Relaxed structures from a DFT study of these cases:
- (cyclopentadienyl)tris(dimethylamido)hafnium adsorbed on a full inhibitor layer of 2,2,6,6-tetramethyl-3,5-heptanedione (enol) (bound by Hthd + NH2* → C11H19O2* + NH3; 1.7 per nm²) on amorphous Si3N4 with 4.3 NH2 and 4.3 NH per nm²
- the reaction N-H* + HfCp(NMe2)3 → N-Hf(C5H5)(NMe2)2* + HNMe2 (HfCp(NMe2)3 = (cyclopentadienyl)tris(dimethylamido)hafnium) at a full inhibitor layer of 2,2,6,6-tetramethyl-3,5-heptanedione (enol) (bound by Hthd + NH2* → C11H19O2* + NH3; 1.7 per nm²) on amorphous Si3N4 with 4.3 NH2 and 4.3 NH per nm²
- the reaction [C11H19O2]* + HfCp(NMe2)3 → NMe2* + [C11H19O2]Hf(C5H5)(NMe2)2 (HfCp(NMe2)3 = (cyclopentadienyl)tris(dimethylamido)hafnium) at a full inhibitor layer of 2,2,6,6-tetramethyl-3,5-heptanedione (enol) (bound by Hthd + NH2* → C11H19O2* + NH3; 1.7 per nm²) on amorphous Si3N4 with 4.3 NH2 and 4.3 NH per nm²
- (cyclopentadienyl)tris(dimethylamido)hafnium adsorbed on a full inhibitor layer of 2,2,6,6-tetramethyl-3,5-heptanedione (enol) (bound by Hthd + NH2* → C11H19O2* + NH3; 1.7 per nm²), less one molecule per cell, on amorphous Si3N4 with 4.3 NH2 and 4.3 NH per nm²
- the reaction N-H* + HfCp(NMe2)3 → N-Hf(C5H5)(NMe2)2* + HNMe2 (HfCp(NMe2)3 = (cyclopentadienyl)tris(dimethylamido)hafnium) at a full inhibitor layer of 2,2,6,6-tetramethyl-3,5-heptanedione (enol) (bound by Hthd + NH2* → C11H19O2* + NH3; 1.7 per nm²), less one molecule per cell, on amorphous Si3N4 with 4.3 NH2 and 4.3 NH per nm²
- the reaction [C11H19O2]* + HfCp(NMe2)3 → NMe2* + [C11H19O2]Hf(C5H5)(NMe2)2 (HfCp(NMe2)3 = (cyclopentadienyl)tris(dimethylamido)hafnium) at a full inhibitor layer of 2,2,6,6-tetramethyl-3,5-heptanedione (enol) (bound by Hthd + NH2* → C11H19O2* + NH3; 1.7 per nm²), less one molecule per cell, on amorphous Si3N4 with 4.3 NH2 and 4.3 NH per nm²

They can include metastable forms and reference structures, such as a clean host or a free molecule. Learned potentials proposed many of the starting structures, and made any amorphous part.

A slab (C20H61HfN47O2Si31), relaxed in r2SCAN+rVV10 with the first 39 atoms held:
162
Lattice="10.7284 0 0 0.5929 10.8538 0 0 0 30" pbc="T T F"
H 2.188 4.547 6
H 5.754 2.33 6.18
H 10.494 4.261 6.169
H 3.997 7.335 6.398
H 6.981 8.052 6.417
H 3.483 2.948 6.589
H 6.258 10.457 6.727
H 5.228 4.859 6.786
Si 1.007 4.577 6.898
H 1.956 8.568 7.009
H 10.335 1.802 7.178
N 3.734 6.919 7.282
Si 5.192 1.868 7.478
N 3.711 2.662 7.536
N 8.811 6.255 7.483
H 2.967 10.382 7.474
N 5.474 0.144 7.553
H 8.732 0.884 7.606
H 11.187 8.916 7.608
N 0.959 6.191 7.706
Si 7.428 7.49 7.714
N 8.138 0.096 7.828
Si 4.791 5.75 7.882
Si 2.231 7.385 7.867
N 10.335 8.554 8.019
N 1.193 3.546 8.275
Si 10.277 6.88 8.401
N 3.258 10.443 8.433
Si 10.619 2.415 8.501
N 6.178 6.616 8.522
Si 6.697 0.455 8.707
N 6.376 2.136 8.839
Si 2.889 3.427 8.774
Si 9.291 9.658 8.783
Si 8.696 4.95 8.914
N 7.897 8.588 8.904
N 9.094 3.269 8.985
N 3.942 4.813 9.137
N 2.371 7.853 9.543
Si 2.253 0.794 9.608
N 0.538 1.143 9.56
Si 3.475 9.259 9.638
Si 7.5 3.028 9.843
N 9.777 5.986 9.789
N 7.277 4.747 9.901
N 3.07 2.258 9.992
N 4.977 8.634 9.989
Si 6.626 8.93 10.02
Si 6.417 6.205 10.228
N 7.104 10.535 10.339
N 9.656 10.535 10.292
Si 3.927 5.076 10.824
N 3.393 10.561 10.811
Si 10.53 0.266 10.895
Si 1.997 7.06 11.108
N 5.007 6.266 11.246
N 6.935 7.647 11.18
N 2.309 5.331 11.273
Si 10.014 5.763 11.445
N 7.798 2.444 11.455
Si 8.444 10.294 11.477
Si 3.64 2.436 11.614
N 4.638 3.764 11.591
Si 4.787 7.947 11.631
N 0.972 9.678 11.608
N 10.501 4.129 11.788
N 0.409 7.027 11.76
N 3.076 8.006 12.136
N 4.715 1.243 12.222
N 10.475 1.362 12.269
Si 9.431 2.785 12.27
N 9.01 8.82 12.253
Si 4.326 10.703 12.27
Si 1.423 4.257 12.364
Si 10.664 8.552 12.401
Si 6.443 1.689 12.495
H 5.122 3.95 12.462
N 8.689 6.033 12.512
N 2.198 2.703 12.571
Si 7.926 7.544 12.602
N 5.189 9.285 12.686
Si 2.142 9.352 12.844
N 7.249 0.223 12.861
H 6.135 9.511 12.966
Si 1.254 1.394 13.223
H 8.571 5.337 13.242
N 2.9 10.841 13.333
H 7.803 0.182 13.716
N 6.28 2.764 13.785
H 5.744 5.19 13.791
N 9.075 3.232 13.917
N 0.87 8.77 13.863
N 1.317 4.918 13.966
H 0.962 5.869 13.975
H 7.075 3.305 14.095
N 7.261 7.822 14.161
H 9.9 3.683 14.312
H 3.797 6.893 14.407
H 7.485 8.803 14.365
H 8.881 2.422 14.501
H 5.534 2.671 14.454
H 2.192 4.916 14.479
H 0.957 8.127 14.635
O 0.816 1.808 14.762
C 5.372 5.368 14.786
H 3.115 2.989 14.964
O 9.135 0.382 15.1
C 4.339 6.28 15.117
H 4.826 9.225 15.122
H 3.662 1.365 15.349
H 9.565 7.043 15.375
C 3.358 2.317 15.786
C 1.002 1.467 16.036
H 6.947 1.591 16.043
C 5.864 4.8 15.986
Hf 6.552 7.179 15.981
H 6.668 4.086 16.085
H 7.352 10.691 16.094
C 4.786 9.494 16.184
H 4.93 10.579 16.236
C 9.439 0.539 16.278
H 4.198 2.743 16.338
H 1.258 4.08 16.281
H 9.957 5.603 16.338
C 9.585 6.639 16.389
C 4.198 6.282 16.521
H 3.763 9.278 16.543
C 6.987 0.717 16.695
C 0.066 0.779 16.736
C 2.169 2.149 16.736
N 5.804 8.803 16.945
N 8.263 6.704 16.987
H 10.315 7.219 16.976
C 1.657 3.546 17.145
C 5.145 5.379 17.059
H 3.509 6.889 17.09
C 8.349 0.601 17.367
H 6.206 0.815 17.452
H 2.482 4.13 17.561
H 8.784 9.293 17.609
H 8.624 2.746 17.657
H 2.828 0.357 17.805
H 0.254 0.657 17.792
H 0.869 3.46 17.898
C 2.61 1.406 18.001
H 5.286 5.159 18.108
C 9.026 10.175 18.208
C 8.559 1.835 18.259
C 8.294 6.184 18.337
H 3.516 1.877 18.391
H 8.649 5.141 18.367
C 5.682 9.032 18.36
H 10.02 10.042 18.641
H 5.759 10.1 18.611
H 4.707 8.686 18.748
H 1.856 1.461 18.789
H 7.305 6.214 18.8
H 9.464 1.769 18.864
H 7.708 1.939 18.938
H 6.47 8.51 18.908
H 8.97 6.775 18.974
H 8.308 10.229 19.031
